Relaxed surfaces of KNbSBr4 (C2)

Miller indices refer to the conventional cell with roughly a = 11.9 Å, b = 5.1 Å, c = 7.2 Å, beta = 110.0°. A slab's termination, or an adsorbate's site, needn't be the most stable one. Unless it was free, the lattice is the bulk crystal's, which may come from another functional.

A (100) slab (12 Br, 3 K, 3 Nb and 3 S atoms), relaxed in r2SCAN+rVV10:
21
Lattice="5.056 0 0 0 7.2054 0 0 0 30.3707" pbc="T T F"
Br 2.568 5.262 7.551
Br 2.556 1.697 7.846
Nb 2.113 3.654 9.424
S 5.016 3.647 9.462
K 0.004 0.096 9.686
Br 2.557 5.516 11.109
Br 2.58 1.995 11.33
Br 0.051 0.193 13.352
Br 0.039 3.847 13.506
K 2.532 2.088 15.185
S 2.489 5.691 15.185
Nb 4.641 5.691 15.185
Br 0.039 0.33 16.865
Br 0.051 3.983 17.018
Br 2.58 2.181 19.04
Br 2.557 5.865 19.262
K 0.004 4.08 20.685
Nb 2.113 0.522 20.947
S 5.016 0.529 20.909
Br 2.556 2.479 22.525
Br 2.568 6.119 22.82

A (20-1) slab (24 Br, 6 K, 6 Nb and 6 S atoms), relaxed in r2SCAN+rVV10 with the first 20 atoms held:
42
Lattice="7.9665 0 0 -3.2088 9.5893 0 0 0 31.4618" pbc="T T F"
Br 1.595 3.166 12.908
Br -0.009 7.961 12.908
K 4.628 1.55 13.081
K 3.024 6.344 13.081
Br 6.078 4.666 13.253
Br 4.473 9.461 13.253
Nb 7.609 0.333 15.731
Br 2.145 0.659 15.693
S 6.932 2.357 15.731
Nb 6.004 5.128 15.731
Br 0.541 5.454 15.693
S 5.327 7.151 15.731
Br 3.809 3.881 15.769
Br 2.205 8.676 15.769
Br 6.224 4.715 18.209
Br 4.619 9.51 18.209
K 1.29 3.099 18.381
K -0.314 7.893 18.381
Br 4.344 1.42 18.554
Br 2.74 6.215 18.554
Br 1.43 2.993 7.895
Br -0.179 8.061 7.867
K -0.006 0.039 8.314
Br 3.854 3.947 10.311
Br 2.309 8.615 10.347
Nb 1.364 3.562 10.389
S 0.644 5.583 10.364
Br 5.525 7.136 10.413
Nb -0.234 8.346 10.405
S 2.344 0.815 10.495
Br 7.109 2.301 10.492
S 1.995 8.711 20.95
Br 6.813 2.255 21.004
Br 5.182 6.972 21.019
Br 2.081 0.601 21.101
Nb 4.318 1.866 21.068
S 3.597 3.884 21.113
Nb 2.658 6.662 21.063
Br 0.478 5.421 21.161
K 4.327 9.44 23.125
Br 4.532 1.338 23.562
Br 2.871 6.429 23.595

A (20-1) slab (24 Br, 6 K, 6 Nb and 6 S atoms), relaxed in r2SCAN+rVV10 with the first 20 atoms held:
42
Lattice="5.056 0 0 0 15.1094 0 0 0 31.4618" pbc="T T F"
Br 2.56 2.517 12.908
Br 0.032 10.072 12.908
K 5.055 4.881 13.081
K 2.527 12.436 13.081
Br 2.56 7.244 13.253
Br 0.032 14.799 13.253
Br 0.056 2.244 15.693
Nb 2.098 7.321 15.731
S 5.021 7.321 15.731
Br 2.584 9.798 15.693
S 2.493 14.876 15.731
Nb 4.626 14.876 15.731
Br 2.584 4.844 15.769
Br 0.056 12.399 15.769
Br 2.56 7.398 18.209
Br 0.032 14.953 18.209
K 2.527 2.207 18.381
K 5.055 9.762 18.381
Br 0.032 4.57 18.554
Br 2.56 12.125 18.554
Br 2.551 2.108 7.87
Br 0.029 10.074 7.913
K 0.006 14.949 8.428
Br 2.6 4.878 10.157
S 5.029 2.441 10.431
Nb 2.131 2.465 10.425
Br 0.051 7.451 10.419
S 2.497 9.949 10.428
Nb 4.64 9.895 10.367
Br 0.082 12.475 10.465
Br 2.581 15.033 10.533
Br 2.581 14.719 20.929
Br 0.082 2.167 20.997
S 2.497 4.693 21.034
Br 0.051 7.192 21.043
Nb 2.131 12.178 21.037
S 5.029 12.201 21.031
Nb 4.64 4.748 21.095
Br 2.6 9.764 21.305
K 0.006 14.803 23.034
Br 0.029 4.569 23.549
Br 2.551 12.535 23.592

A (001) slab (24 Br, 6 K, 6 Nb and 6 S atoms), relaxed in r2SCAN+rVV10 with the first 20 atoms held:
42
Lattice="6.4527 0 0 3.9616 9.3036 0 0 0 35.7952" pbc="T T F"
Br 7.313 2.321 13.347
Br 9.294 6.972 13.347
K 4.121 0.994 14.525
K 6.102 5.646 14.525
Br 2.866 4.214 15.703
Br 4.847 8.866 15.703
Br 5.937 2.933 16.713
Br 7.917 7.585 16.713
S 2.969 1.522 17.898
Nb 4.114 4.21 17.898
S 4.95 6.174 17.898
Nb 6.095 8.862 17.898
Br 8.382 4.639 19.082
Br 10.363 9.291 19.082
Br 4.981 3.313 20.092
Br 6.962 7.965 20.092
K 1.79 1.987 21.27
K 3.771 6.638 21.27
Br 5.006 0.555 22.448
Br 6.987 5.207 22.448
K 4.18 9.285 8.346
Br 7.303 8.015 8.772
Br 5.274 3.081 8.856
Br 3.786 6.498 9.935
Br 1.974 2.007 10.031
Nb 6.477 3.214 11.09
S 7.236 5.222 11.072
Nb 8.439 7.817 11.114
S 5.35 0.485 11.192
Br 6.221 8.294 12.236
Br 4.279 3.634 12.305
Br 3.605 3.933 23.492
Br 5.574 8.539 23.563
S 9.002 7.2 24.607
Nb 6.21 0.552 24.696
S 7.142 2.481 24.709
Nb 8.212 5.19 24.688
Br 4.03 1.131 25.836
Br 5.971 5.552 25.799
Br 2.649 4.491 26.958
Br 4.49 8.894 26.999
K 7.677 7.721 27.448

A (001) slab (24 Br, 6 K, 6 Nb and 6 S atoms), relaxed in r2SCAN+rVV10 with the first 20 atoms held:
42
Lattice="5.056 0 0 0 11.8737 0 0 0 35.7952" pbc="T T F"
Br 0.056 5.819 13.347
Br 2.584 11.756 13.347
K 2.527 3.403 14.525
K 5.055 9.339 14.525
Br 0.056 0.986 15.703
Br 2.584 6.923 15.703
Br 0.032 4.313 16.713
Br 2.56 10.25 16.713
S 2.493 2.135 17.898
Nb 4.626 2.135 17.898
Nb 2.098 8.072 17.898
S 5.021 8.072 17.898
Br 2.56 5.895 19.082
Br 0.032 11.832 19.082
Br 0.056 3.285 20.092
Br 2.584 9.222 20.092
K 2.527 0.868 21.27
K 5.055 6.805 21.27
Br 2.584 4.389 22.448
Br 0.056 10.326 22.448
K 5.027 0.218 8.363
Br 0.027 3.5 8.836
Br 2.554 9.693 8.778
Br 0.04 6.891 9.902
Br 2.529 1.043 10.093
Nb 4.644 4.735 11.046
S 2.5 4.7 11.089
Nb 2.123 10.608 11.156
S 5.02 10.586 11.17
Br 2.582 8.392 12.207
Br 0.036 2.529 12.318
Br 2.564 7.679 23.477
Br 0.054 1.816 23.588
S 2.492 11.495 24.626
Nb 4.651 11.474 24.639
Nb 2.116 5.473 24.749
S 5.028 5.508 24.706
Br 0.001 9.165 25.703
Br 2.568 3.317 25.893
Br 0.026 0.515 27.017
Br 2.555 6.708 26.96
K 2.499 9.99 27.432

A (100) slab (16 Br, 4 K, 4 Nb and 4 S atoms), relaxed in r2SCAN+rVV10 with the first 10 atoms held:
28
Lattice="5.056 0 0 0 7.2054 0 0 0 35.9283" pbc="T T F"
K 2.527 2.088 15.185
S 2.493 5.691 15.185
Nb 4.626 5.691 15.185
Br 0.032 0.36 16.807
Br 0.056 4.04 17.033
Br 2.584 2.224 18.895
Br 2.56 5.904 19.121
Nb 2.098 0.573 20.743
S 5.021 0.573 20.743
K 5.055 4.176 20.743
Br 2.562 5.243 7.548
Br 2.55 1.677 7.843
Nb 2.108 3.635 9.421
S 5.012 3.627 9.457
K 5.055 0.075 9.682
Br 2.552 5.496 11.106
Br 2.574 1.979 11.329
Br 0.047 0.163 13.323
Br 0.031 3.823 13.528
Br 2.559 2.441 22.4
Br 2.575 6.101 22.605
Br 0.046 4.285 24.599
Br 0.024 0.768 24.822
K 2.527 6.189 26.247
S 2.484 2.637 26.471
Nb 4.636 2.629 26.508
Br 0.022 4.587 28.085
Br 0.034 1.021 28.38
